Computed properties of MgRh3In2 (P-3m1)

The starting structure is a guess, made by putting other elements into another crystal's structure, and relaxing or resizing it with learned potentials.

Method
The geometry is from r2SCAN (our DFT code, 500 eV cutoff) under symmetry constraints. Values from PBEsol (our DFT code) and the machine-learned potential PET-OMat-S follow a separate relaxation.

Computing times, on virtual CPUs of a shared AMD EPYC server
Method | k-points | One run
r2SCAN (our DFT code) | 11×11×8 | 60 s on 1 CPU
r2SCAN (VASP) | 11×11×8 | not given
PBEsol (our DFT code) | 11×11×8 | 40 s on 1 CPU
r2SCAN+SOC (our DFT code) | 11×11×8 | 53 s on 2 CPUs
MVS (VASP) | 11×11×8 | not given
HSE06 (our DFT code) | 10×10×8 | 40 s on 8 CPUs
HISS (our DFT code) | 10×10×8 | 42 s on 8 CPUs
PET-OMat-S | n/a | under 1 s on 1 CPU
One run is the wall time to compute the 6-atom cell from scratch, at fixed geometry with those k-points, plus any analysis of its bands, orbitals and charges, which differs between methods.

The density of states is a broadened average over interpolated bands, and can be 20% or more from the value at the Fermi level itself.

Structure
{"space_group": "P-3m1 (No. 164)", "abc_angstrom": [4.481, 4.481, 5.474], "angles": [90, 90, 120], "sites": [["Mg", "1a", 0, 0, 0], ["Rh", "1b", 0, 0, 0.5], ["Rh", "2d", 0.3333, 0.6667, 0.1724], ["In", "2d", 0.6667, 0.3333, 0.3221]]}

Properties
Property | Method and value
Formation energy (eV/atom) | r2SCAN gives −0.602, PBEsol gives −0.519, PET-OMat-S gives −0.512
Volume per atom (Å³) | r2SCAN gives 15.87, PBEsol gives 15.67, PET-OMat-S gives 16.35
Bulk modulus (GPa) | PBEsol gives 163, PET-OMat-S gives 139
Density of states at E_F (states/eV per atom) | r2SCAN gives 0.24, PBEsol gives 0.24
Shear modulus (GPa) | PBEsol gives 79, PET-OMat-S gives 71
Debye temperature from elasticity (K) | PBEsol gives 374, PET-OMat-S gives 356
Highest phonon at Γ (cm⁻¹) | PBEsol gives 281, PET-OMat-S gives 265

It has no band gap in r2SCAN, and the states at the Fermi level are mainly Rh d. It has none in HSE06 or HISS either.

Stability
At 0 K, PBEsol finds no imaginary vibration at the zone centre.